Relaxed structures: Pm-3m FeCo(110) on P63/mmc Hf(0001)

4 cells of FeCo(110) on 5 of Hf(0001), with [001] along [1-100]; the film is strained by −0.5% and −2.5% in the plane and +1.7% along its normal. The learned potential PET-MAD placed the film on the substrate, for up to three pairs of terminations. DFT then relaxed up to 6 Å on each side of the interface, with the rest of the substrate held and the rest of the film rigid, and the same atoms of each slab alone.

The interface (24 Co, 24 Fe and 25 Hf atoms), relaxed in r2SCAN+rVV10:
73
Lattice="0 5.5126 0 -7.9568 -2.7563 0 0 0 35.84" pbc="T T F"
Hf -6.369 -1.838 6.657
Hf -4.778 0.919 6.657
Hf -1.595 0.919 6.657
Hf -3.186 3.675 6.657
Hf -0.004 3.675 6.657
Hf -4.775 -0.92 9.077
Hf -6.366 1.836 9.077
Hf -3.183 1.836 9.077
Hf -0.001 1.836 9.077
Hf -1.592 4.593 9.077
Hf -6.365 -1.837 11.64
Hf -4.774 0.919 11.64
Hf -1.591 0.919 11.64
Hf -3.183 3.675 11.64
Hf 0 3.675 11.64
Hf -1.576 4.559 14.144
Hf -7.94 -0.894 14.167
Hf -4.738 -0.933 14.151
Hf -6.39 1.818 14.15
Hf -3.191 1.849 14.153
Hf -6.325 -1.833 16.609
Hf -4.774 0.905 16.619
Hf -1.596 0.913 16.587
Hf -7.954 0.919 16.729
Hf -3.179 3.669 16.674
Fe -1.725 -0.595 18.931
Fe -5.717 -0.53 18.918
Fe -5.729 2.183 18.929
Fe -1.725 2.248 18.927
Co -7.714 -1.954 18.98
Co -3.688 0.803 18.989
Co -3.754 3.562 19.099
Co -7.685 0.813 19.175
Co -5.704 -1.943 21.007
Fe -7.692 -0.588 21.031
Fe -3.715 -0.555 21.008
Co -5.697 0.814 21.017
Co -1.725 0.814 20.995
Fe -7.693 2.214 21.029
Fe -3.712 2.178 21.01
Co -1.727 3.57 21.022
Co -7.687 -1.944 23.043
Fe -5.698 -0.566 23.024
Fe -1.723 -0.564 23.023
Co -7.689 0.812 23.033
Co -3.709 0.812 23.032
Fe -5.699 2.191 23.022
Fe -1.722 2.189 23.024
Co -3.71 3.568 23.026
Co -5.697 -1.945 25.047
Fe -7.686 -0.567 25.047
Fe -3.708 -0.567 25.047
Co -5.697 0.812 25.047
Co -1.719 0.812 25.047
Fe -7.686 2.19 25.047
Fe -3.708 2.19 25.047
Co -1.719 3.568 25.047
Co -7.686 -1.945 27.081
Fe -5.697 -0.567 27.081
Fe -1.719 -0.567 27.081
Co -7.686 0.812 27.081
Co -3.708 0.812 27.081
Fe -5.697 2.19 27.081
Fe -1.719 2.19 27.081
Co -3.708 3.568 27.081
Co -5.697 -1.945 29.114
Fe -7.686 -0.567 29.114
Fe -3.708 -0.567 29.114
Co -5.697 0.812 29.114
Co -1.719 0.812 29.114
Fe -7.686 2.19 29.114
Fe -3.708 2.19 29.114
Co -1.719 3.568 29.114

The strained slab of Pm-3m FeCo(110) alone (24 Co and 24 Fe atoms), relaxed in r2SCAN+rVV10:
48
Lattice="0 5.5126 0 -7.9568 -2.7563 0 0 0 24" pbc="T T F"
Fe -5.657 -0.631 6.939
Fe -5.657 2.125 6.939
Fe -1.679 2.125 6.939
Fe -1.679 4.882 6.939
Co -7.646 -2.009 7.036
Co -7.646 0.747 7.036
Co -3.668 0.747 7.036
Co -3.668 3.504 7.036
Fe -7.646 -0.631 8.96
Fe -3.667 -0.631 8.96
Co -5.657 0.747 8.978
Co -1.678 0.747 8.978
Fe -7.646 2.125 8.96
Fe -3.667 2.125 8.96
Co -5.657 3.504 8.978
Co -1.678 3.503 8.978
Co -7.648 -2.009 11
Fe -5.659 -0.631 10.997
Co -7.648 0.747 11
Co -3.669 0.747 11
Fe -5.659 2.125 10.997
Fe -1.68 2.125 10.997
Co -3.669 3.504 11
Fe -1.68 4.882 10.997
Fe -7.648 -0.631 13.017
Fe -3.669 -0.631 13.017
Co -5.659 0.747 13.017
Co -1.68 0.747 13.017
Fe -7.648 2.125 13.017
Fe -3.669 2.125 13.017
Co -5.659 3.504 13.017
Co -1.68 3.504 13.017
Co -7.648 -2.009 15.05
Fe -5.659 -0.631 15.05
Co -7.648 0.747 15.05
Co -3.669 0.747 15.05
Fe -5.659 2.125 15.05
Fe -1.68 2.125 15.05
Co -3.669 3.504 15.05
Fe -1.68 4.882 15.05
Fe -7.648 -0.631 17.083
Fe -3.669 -0.631 17.083
Co -5.659 0.747 17.083
Co -1.68 0.747 17.083
Fe -7.648 2.125 17.083
Fe -3.669 2.125 17.083
Co -5.659 3.504 17.083
Co -1.68 3.504 17.083
